Relaxed structures: amorphous Si74N26 at 2.689 g/cm³

A learned potential made each cell by melting and quenching, and DFT then relaxed it at 0 K.

A cell of the glass, at a fixed density (26 N and 74 Si atoms), relaxed in r2SCAN+rVV10:
100
Lattice="11.4682 0 0 0 11.4682 0 0 0 11.4682" pbc="T T T"
Si 7.586 10.244 0.097
Si 3.657 0.354 0.31
Si 0.059 7.986 0.289
Si 4.188 5.547 0.434
Si 6.221 7.707 0.53
Si 5.823 1.063 0.721
N 1.006 4.839 0.748
Si 10.746 4.489 0.8
N 7.424 4.416 0.867
Si 10.465 9.989 0.923
Si 2.245 1.992 0.967
N 8.801 9.614 1.144
Si 10.551 2.039 1.159
N 3.201 6.692 1.229
N 6.515 11.038 1.222
N 7.564 7.168 1.51
N 5.18 8.602 1.628
Si 2.544 10.054 1.573
N 4.678 4.538 1.777
Si 1.739 6.014 1.797
N 0.501 7.203 1.842
N 0.67 1.382 1.855
Si 6.234 3.829 1.949
N 9.875 5.535 1.918
Si 8.141 5.592 1.91
N 6.032 2.135 2.049
Si 8.299 8.502 2.337
Si 3.989 7.677 2.447
Si 0.608 11.042 2.376
N 2.6 2.776 2.46
Si 5.842 10.039 2.488
Si 10.709 6.725 2.897
N 2.81 8.855 2.899
Si 9.302 1.339 2.982
Si 3.553 4.042 3.022
Si 1.131 2.418 3.23
Si 7.19 2.001 3.347
N 2.317 5.287 3.322
N 9.621 7.977 3.261
N 7.181 9.338 3.342
N 0.051 3.7 3.593
Si 7.603 4.416 3.901
Si 4.38 11.107 4.22
Si 9.908 3.243 4.256
N 4.391 3.403 4.387
Si 1.02 4.918 4.416
N 11.456 6.285 4.42
Si 4.988 6.66 4.488
Si 2.788 9.366 4.572
Si 9.922 11.289 4.599
Si 0.733 0.027 4.739
N 1.428 1.613 4.682
Si 9.818 8.948 4.738
Si 5.557 4.535 5.101
Si 7.431 9.295 5.066
Si 4.416 1.841 5.22
Si 6.711 1.618 5.593
Si 10.919 7.215 5.822
N 1.528 4.224 5.928
Si 6.868 7.15 5.863
Si 3.84 7.874 6.031
Si 5.318 9.8 5.983
Si 8.113 11.315 6.063
Si 1.71 2.469 6.16
Si 1.449 10.147 6.436
N 3.339 2.095 6.594
Si 10.047 3.248 6.61
Si 8.911 6.411 6.608
Si 6.642 3.5 6.908
Si 0.397 4.634 7.253
Si 0.048 1.76 7.697
Si 8.518 4.458 7.785
Si 0.58 6.886 7.845
Si 11.293 10.886 7.941
Si 2.948 6.842 7.994
Si 9.008 10.362 8.026
Si 3.21 10.557 8.005
Si 5.541 10.939 7.971
Si 6.595 7.389 8.194
Si 3.699 2.491 8.275
Si 5.852 1.786 8.376
Si 8.836 8.011 8.391
Si 3.911 4.791 9.008
Si 0.322 3.453 9.275
Si 3.396 8.662 9.399
Si 5.679 9.09 9.452
Si 2.784 0.742 9.605
Si 6.081 5.633 9.649
Si 10.521 7.006 9.742
Si 8.469 0.16 9.937
Si 0.859 11.043 10.01
Si 9.913 4.71 10.094
Si 7.031 1.946 10.314
Si 7.698 4.192 10.6
N 3.316 4.676 10.682
N 6.706 8.912 10.864
Si 10.457 0.414 11.009
Si 1.826 3.83 11.043
Si 1.867 9.137 11.03
N 5.472 6.398 11.172

A cell of the glass, at a fixed density (26 N and 74 Si atoms), relaxed in r2SCAN+rVV10:
100
Lattice="11.4682 0 0 0 11.4682 0 0 0 11.4682" pbc="T T T"
Si 8.56 6.973 0.312
Si 11.459 8.854 0.429
Si 9.142 9.202 0.486
Si 5.553 9.166 0.624
Si 5.333 0.006 0.798
Si 3.286 8.734 0.831
Si 1.015 4.888 0.891
N 6.951 6.479 0.87
Si 3 11.073 1.047
Si 9.563 5.005 1.06
Si 6.76 4.812 1.152
Si 3.815 3.783 1.605
N 2.415 4.79 1.939
N 11.061 4.91 1.894
N 8.228 4.408 2.014
N 5.307 4.581 2.034
Si 6.531 7.681 2.005
Si 9.615 1.026 2.154
Si 8.364 8.892 2.605
Si 0.268 8.828 2.72
Si 5.868 0.901 2.829
Si 2.455 7.979 2.915
Si 2.095 0.511 3.086
Si 3.844 2.018 3.302
N 5.566 7.051 3.271
Si 2.422 5.703 3.448
Si 11.409 1.416 3.507
Si 10.852 5.471 3.518
Si 5.395 5.38 3.584
Si 6.651 10.282 3.621
Si 10.561 10.688 3.556
Si 8.22 3.98 3.683
Si 9.986 7.637 3.683
Si 7.828 1.664 3.806
N 0.922 5.478 4.305
N 9.822 4.36 4.356
N 6.816 4.813 4.399
N 3.852 5.173 4.416
Si 5.621 8.339 4.448
Si 3.422 8.858 4.844
Si 8.533 10.967 4.791
N 10.921 1.856 5.132
Si 2.092 10.688 5.06
Si 5.006 11.077 5.311
Si 4.208 1.899 5.708
Si 10.529 3.44 5.651
Si 6.542 2.232 5.923
Si 9.471 8.489 5.86
Si 11.406 10.032 5.881
Si 0.829 5.599 6.06
Si 6.674 4.63 6.155
Si 3.775 5.208 6.198
Si 7.033 7.975 6.25
Si 11.169 0.754 6.499
N 0.549 3.963 6.508
N 2.342 6.126 6.596
Si 3.117 7.675 6.818
Si 2.619 0.612 6.857
N 9.335 3.56 6.875
Si 10.426 6.688 6.924
Si 6.34 10.067 6.891
Si 8.3 0.108 7.048
Si 8.671 5.149 7.236
N 1.115 1.369 7.321
N 7.054 1.353 7.316
Si 5.316 6.61 7.252
N 9.777 0.972 7.508
Si 3.929 3.357 7.689
Si 0.958 2.996 7.905
Si 9.555 2.507 8.186
Si 8.887 9.698 8.35
Si 2.137 8.943 8.512
Si 11.324 9.569 8.546
N 2.469 3.346 8.735
Si 3.341 10.889 8.737
Si 6.669 2.025 8.838
N 5.288 3.163 8.814
N 8.181 5.437 8.916
N 11.047 2.976 8.965
Si 5.465 10.066 8.976
Si 10.724 7.357 9.129
N 8.212 2.726 9.226
Si 8.362 7.13 9.489
Si 4.683 6.363 9.552
Si 8.192 4.169 10.105
Si 6.142 8.114 10.076
Si 6.39 0.265 10.27
Si 5.15 4.145 10.279
Si 2.747 7.568 10.307
Si 8.539 10.859 10.434
Si 2.291 0.506 10.518
Si 2.427 2.875 10.47
Si 0.31 10.767 10.555
Si 10.905 2.966 10.675
Si 0.67 6.78 10.929
N 6.715 4.071 11.064
N 9.64 4.099 11.083
N 0.998 3.502 11.29
N 3.851 3.502 11.317
Si 10.193 0.803 11.357

A cell of the glass, at a fixed density (26 N and 74 Si atoms), relaxed in r2SCAN+rVV10:
100
Lattice="11.4682 0 0 0 11.4682 0 0 0 11.4682" pbc="T T T"
Si 10.102 2.638 0.07
Si 7.132 10.802 0.127
N 1.877 1.73 0.165
Si 9.992 11.03 0.239
Si 2.692 7.192 0.357
Si 1.447 3.371 0.531
N 8.492 2.742 0.655
N 5.709 11.07 1.018
N 8.47 11.424 1.005
Si 2.811 0.705 1.213
N 11.273 3.289 1.15
Si 11.428 9.707 1.596
N 2.516 4.075 1.655
Si 6.267 5.255 1.668
Si 4.727 7.025 1.664
Si 8.261 1.494 1.832
N 4.084 1.652 1.94
Si 1.733 5.717 1.976
Si 10.784 5.895 1.973
Si 7.468 7.893 2.079
N 5.786 8.366 2.148
Si 5.402 0.59 2.388
Si 3.814 3.275 2.488
N 5.387 4.032 2.574
N 7.511 6.148 2.624
N 6.787 1.582 2.696
N 9.623 1.688 2.844
Si 10.692 3.088 2.806
Si 1.576 10.925 2.802
N 9.998 4.681 3.016
Si 10.617 8.037 3.015
Si 8.804 9.36 3.506
Si 6.311 2.997 3.631
Si 5.289 9.23 3.586
Si 8.527 5.25 3.735
N 4.998 10.975 3.68
N 0.479 2.667 3.941
Si 3.957 6.707 3.869
N 3.766 8.478 3.892
Si 9.767 0.264 3.963
N 3.34 3.04 4.131
Si 0.517 0.906 4.333
N 7.644 3.852 4.271
Si 1.832 5.911 4.258
Si 2.342 9.32 4.396
Si 1.794 3.605 4.647
Si 0.566 7.82 4.808
Si 7.125 8.941 5.082
Si 4.61 2.484 5.23
N 8.859 6.149 5.17
Si 4.737 0.054 5.401
Si 8.494 0.799 5.811
Si 8.117 3.074 5.758
Si 5.225 6.214 5.763
Si 10.325 6.594 6.035
Si 7.513 6.83 6.101
Si 11.032 9.705 6.118
Si 6.788 10.851 6.287
Si 0.866 0.229 6.532
Si 3.131 10.036 6.51
Si 10.241 3.269 6.64
Si 2.198 3.764 6.888
Si 4.497 4.323 6.924
Si 3.972 7.783 7.065
Si 10.246 1.026 7.322
Si 0.257 5.04 7.334
Si 9.79 8.265 7.539
Si 2.037 1.746 7.943
Si 7.179 3.544 7.875
Si 0.622 8.599 7.882
Si 1.968 6.736 7.976
Si 7.807 5.774 8.233
Si 6.853 10.205 8.448
N 3.345 0.86 8.708
Si 9.01 2.233 8.809
Si 5.277 8.521 8.853
Si 2.664 10.652 8.868
N 0.815 2.147 9.128
Si 0.301 3.786 9.291
Si 4.607 5.042 9.295
Si 8.725 9.176 9.398
Si 7.054 0.672 9.649
Si 6.31 6.695 9.749
Si 4.62 1.174 9.837
Si 0.137 9.644 9.794
N 1.196 11.023 9.815
Si 5.772 3.16 9.906
N 10.052 3.464 9.948
Si 9.077 5.06 10.064
Si 2.475 5.662 10.08
N 9.952 10.13 10.192
Si 3.632 9.081 10.326
Si 0.786 1.063 10.453
N 1.316 4.397 10.572
N 10.673 1.059 11.172
Si 7.894 7.843 11.204
Si 10.051 6.699 11.407
Si 0.567 8.12 11.434
Si 4.312 10.943 11.426
Si 7.407 3.974 11.451

A cell of the glass, at a fixed density (26 N and 74 Si atoms), relaxed in r2SCAN+rVV10:
100
Lattice="11.4682 0 0 0 11.4682 0 0 0 11.4682" pbc="T T T"
Si 9.784 6.919 0.003
Si 3.826 8.782 0.212
Si 4.103 6.463 0.305
Si 5.044 11.449 0.501
Si 8.409 8.929 0.551
Si 2.041 11.124 0.574
Si 8.265 3.432 0.825
N 3.469 0.557 0.979
N 6.401 0.881 1.09
N 4.973 9.809 1.099
N 2.774 3.289 1.304
Si 0.915 6.576 1.386
N 10.654 6.607 1.505
Si 1.788 8.825 1.508
Si 10.249 2.567 1.644
Si 7.005 7.326 1.567
Si 0.18 10.578 1.844
N 6.933 3.543 1.923
N 4.163 5.669 1.859
Si 3.367 1.841 2.083
N 7.998 6.128 2.347
Si 6.312 2.011 2.446
Si 2.934 4.57 2.46
Si 9.746 0.456 2.689
N 5.715 7.768 2.679
Si 8.313 10.046 2.672
N 1.635 5.804 2.76
Si 5.278 9.434 2.817
N 4.757 2.182 2.914
Si 9.613 6.511 2.937
Si 7.235 4.759 3.076
Si 4.829 6.413 3.252
N 6.68 10.284 3.347
N 2.369 1.612 3.444
Si 2.3 9.539 3.641
Si 11.3 3.124 3.653
N 7.312 1.459 3.832
N 5.906 5.316 3.963
N 4.016 9.748 4.024
Si 1.512 0.31 4.143
Si 9.492 8.551 4.176
Si 3.194 2.996 4.285
N 8.232 4.059 4.265
Si 1.916 6.638 4.283
Si 9.817 4.739 4.444
N 3.623 6.683 4.451
N 1.423 8.285 4.539
Si 6.708 0.017 4.578
Si 10.857 1.038 4.675
Si 7.613 2.681 5.026
Si 1.302 3.934 5.232
N 5.219 0.457 5.333
N 1.144 5.675 5.502
Si 11.46 8.555 5.53
Si 5.942 4.887 5.645
Si 4.079 10.644 5.586
Si 4.747 2.102 5.734
N 6.096 3.163 5.679
N 7.752 10.873 5.824
Si 4.354 6.538 6.031
Si 8.085 9.133 6.011
N 8.561 2.089 6.32
Si 2.114 0.3 6.425
Si 0.286 2.322 6.547
Si 6.205 7.916 6.61
Si 9.568 5.385 6.685
Si 0.176 6.442 6.779
Si 0.393 10.314 7.033
Si 8.217 0.547 7.052
Si 9.692 3.125 7.216
Si 7.316 5.925 7.202
Si 4.826 9.622 7.597
Si 3.89 2.241 7.887
Si 1.781 3.221 8.043
Si 3.61 6.504 8.199
Si 9.944 11.122 8.203
N 6.982 0.716 8.294
Si 9.005 8.96 8.314
Si 1.556 5.545 8.582
Si 5.647 5.494 8.882
Si 1.23 9.22 8.896
Si 3.801 0.241 9.079
Si 6.22 10.815 9.077
Si 3.451 8.599 9.224
Si 6.967 2.108 9.417
Si 8.987 3.392 9.391
Si 4.968 3.388 9.617
Si 10.782 8.246 9.793
Si 1.669 11.31 9.827
Si 1.297 2.144 9.994
Si 7.281 8.872 9.954
N 5.093 0.001 10.244
Si 9.673 0.379 10.443
Si 8.392 5.206 10.75
Si 6.36 6.692 10.739
Si 10.66 2.423 10.821
Si 2.017 5.676 10.889
Si 2.882 3.47 11.07
Si 7.663 1.34 11.408
Si 10.467 9.945 11.408

A cell of the glass, at a fixed density (26 N and 74 Si atoms), relaxed in r2SCAN+rVV10:
100
Lattice="11.4682 0 0 0 11.4682 0 0 0 11.4682" pbc="T T T"
Si 0.667 8.055 0.175
N 5.38 3.804 0.354
Si 2.076 3.368 0.48
Si 5.274 0.5 0.607
Si 0.525 10.467 0.751
Si 4.23 2.646 0.943
Si 5.592 5.394 1.002
N 8.562 11.321 1.047
Si 3.027 6.757 1.153
Si 10.142 0.531 1.313
N 7.513 2.489 1.458
Si 2.921 9.026 1.553
Si 0.879 6.146 1.708
Si 6.572 8.633 1.709
Si 7.303 0.797 1.806
Si 8.55 9.747 1.79
Si 9.918 4.489 1.988
N 4.348 6.03 2.034
Si 10.442 8.598 2.015
N 6.927 5.251 2.085
Si 0.688 3.694 2.251
Si 7.74 3.793 2.579
Si 7.531 6.742 2.776
Si 1.611 10.948 2.79
Si 9.837 6.595 2.9
N 10.152 0.972 3.042
Si 4.712 9.145 2.99
Si 3.932 2.453 3.221
Si 0.345 1.474 3.294
N 7.56 0.363 3.488
N 4.853 10.757 3.544
Si 3.982 6.485 3.743
Si 0.516 9.088 3.668
Si 1.601 6.965 3.776
Si 3.462 0.271 3.876
Si 2.193 3.715 4.117
N 7.156 3.371 4.16
N 4.828 7.938 4.259
Si 9.084 0.641 4.389
Si 6.264 11.154 4.381
N 7.363 6.892 4.549
Si 5.634 2.68 4.714
Si 9.008 6.409 5.034
Si 0.672 2.466 5.32
Si 6.238 8.003 5.274
N 6.725 9.717 5.256
N 5.861 1.057 5.401
Si 8.277 3.414 5.433
N 9.375 4.731 5.423
N 9.357 10.688 5.392
Si 10.709 9.579 5.494
N 9.072 1.876 5.607
Si 3.89 5.084 5.661
Si 1.422 5.838 5.828
N 5.004 3.731 5.962
Si 2.645 0.116 6.082
Si 10.989 4.353 6.077
Si 8.02 10.106 6.345
Si 1.192 9.882 6.645
Si 9.77 7.808 6.698
N 6.059 7.49 6.93
Si 5.792 0.457 6.978
N 7.519 3.23 7.002
Si 1.592 7.691 7.276
N 8.426 8.774 7.32
Si 1.156 1.701 7.417
Si 8.849 2.129 7.413
N 7.275 11.215 7.421
Si 5.909 3.572 7.451
Si 4.894 6.29 7.482
Si 3.945 11.234 7.988
Si 10.758 3.207 8.13
Si 7.18 7.95 8.18
N 5.741 5.016 8.393
Si 11.136 7.146 8.435
Si 0.632 11.088 8.493
Si 3.456 7.693 8.608
Si 4.754 1.939 8.722
Si 8.155 0.403 8.79
Si 2.575 2.949 8.753
N 7.888 6.639 9.059
Si 4.746 9.483 9.314
Si 10.984 5 9.528
N 6.335 8.789 9.479
Si 6.785 5.468 9.715
Si 10.096 10.93 9.659
Si 1.783 4.724 10.092
Si 10.486 8.633 10.105
Si 6.41 1.196 10.174
Si 1.453 1.773 10.497
Si 2.485 6.867 10.453
Si 1.941 11.056 10.454
N 7.798 4.299 10.558
Si 8.747 7.249 10.6
Si 10.591 1.612 10.69
N 5.899 6.313 11.006
Si 6.607 7.927 11.021
Si 9.317 5.035 11.181
Si 3.922 10.221 11.335
Si 6.911 3.061 11.374

A cell of the glass, at a fixed density (26 N and 74 Si atoms), relaxed in r2SCAN+rVV10:
100
Lattice="11.4682 0 0 0 11.4682 0 0 0 11.4682" pbc="T T T"
N 8.845 2.87 0.034
Si 11.157 0.529 0.111
N 5.81 3.627 0.122
Si 2.317 4.118 0.445
Si 11.012 6.562 0.361
Si 5.3 8.047 0.39
Si 8.141 9.66 0.371
Si 0.689 8.576 0.5
Si 6.995 6.408 0.651
Si 9.998 2.188 1.124
Si 10.306 9.882 1.074
N 6.924 1.62 1.356
Si 5.454 0.78 1.48
Si 6.149 10.003 1.506
Si 6.029 4.488 1.644
Si 8.533 7.749 1.803
Si 0.495 3.17 1.882
Si 2.873 10.535 2.017
Si 4.062 7.259 2.098
Si 0.791 0.121 2.227
Si 3.315 5.153 2.242
Si 2.115 8.429 2.348
N 9.31 1.806 2.638
N 4.675 4.162 2.675
N 4.547 1.403 2.84
N 1.053 1.744 2.752
Si 7.663 2.322 2.768
N 7.242 3.973 2.784
Si 10.437 6.682 2.858
Si 7.155 8.881 3.279
Si 10.751 10.137 3.285
Si 0.07 4.749 3.551
Si 5.735 7.075 3.71
Si 4.018 0.075 3.813
Si 4.339 2.863 3.753
Si 0.439 8.289 3.959
Si 9.175 0.918 4.159
Si 2.208 4.924 4.201
Si 6.937 5.077 4.179
N 7.558 1.575 4.296
Si 1.626 1.891 4.393
N 2.728 3.231 4.352
Si 8.753 10.157 4.439
Si 9.025 5.865 4.636
N 2.7 0.567 4.822
N 5.357 11.229 4.927
N 5.272 2.599 5.199
Si 6.303 1.238 5.382
Si 10.263 3.97 5.355
Si 10.932 1.741 5.501
Si 4.743 7.615 5.673
Si 5.74 4.053 6.048
Si 2.756 6.328 5.955
Si 5.099 9.937 6.061
Si 0.338 9.203 6.231
Si 2.536 0.036 6.444
Si 8.89 7.198 6.505
Si 9.525 9.425 6.478
N 0.986 10.765 6.601
Si 6.642 6.852 6.89
N 7.022 1.21 6.986
N 6.517 9.877 7.048
N 3.742 10.491 7.029
Si 3.718 4.635 7.155
Si 1.075 7.234 7.24
Si 0.413 0.769 7.45
N 6.752 3.797 7.449
N 2.101 1.364 7.479
Si 10.488 3.861 7.678
Si 10.481 6.222 7.934
Si 6.895 11.278 7.95
Si 7.533 2.466 8.122
Si 2.725 2.796 8.251
Si 6.435 8.585 8.256
Si 6.67 5.227 8.449
N 9.176 2.911 8.487
Si 9.08 10.585 8.486
Si 4.13 10.314 8.706
N 4.813 8.758 8.804
N 5.445 11.397 8.925
Si 4.528 5.504 9.163
Si 0.705 3.574 9.324
N 4.052 2.486 9.424
Si 1.907 7.43 9.37
Si 11.13 11.206 9.402
N 6.866 1.989 9.734
Si 8.254 8.875 9.714
Si 5.255 1.325 9.818
Si 9.759 7.155 9.933
Si 4.139 7.629 9.895
N 2.912 10.553 9.928
Si 1.371 9.612 9.955
Si 9.549 3.653 10.088
Si 8.149 5.551 10.192
Si 1.134 5.529 10.5
Si 4.335 3.789 10.629
Si 1.532 1.913 11.026
Si 3.129 0.142 11.332
N 4.72 0.834 11.395
Si 7.174 2.529 11.357
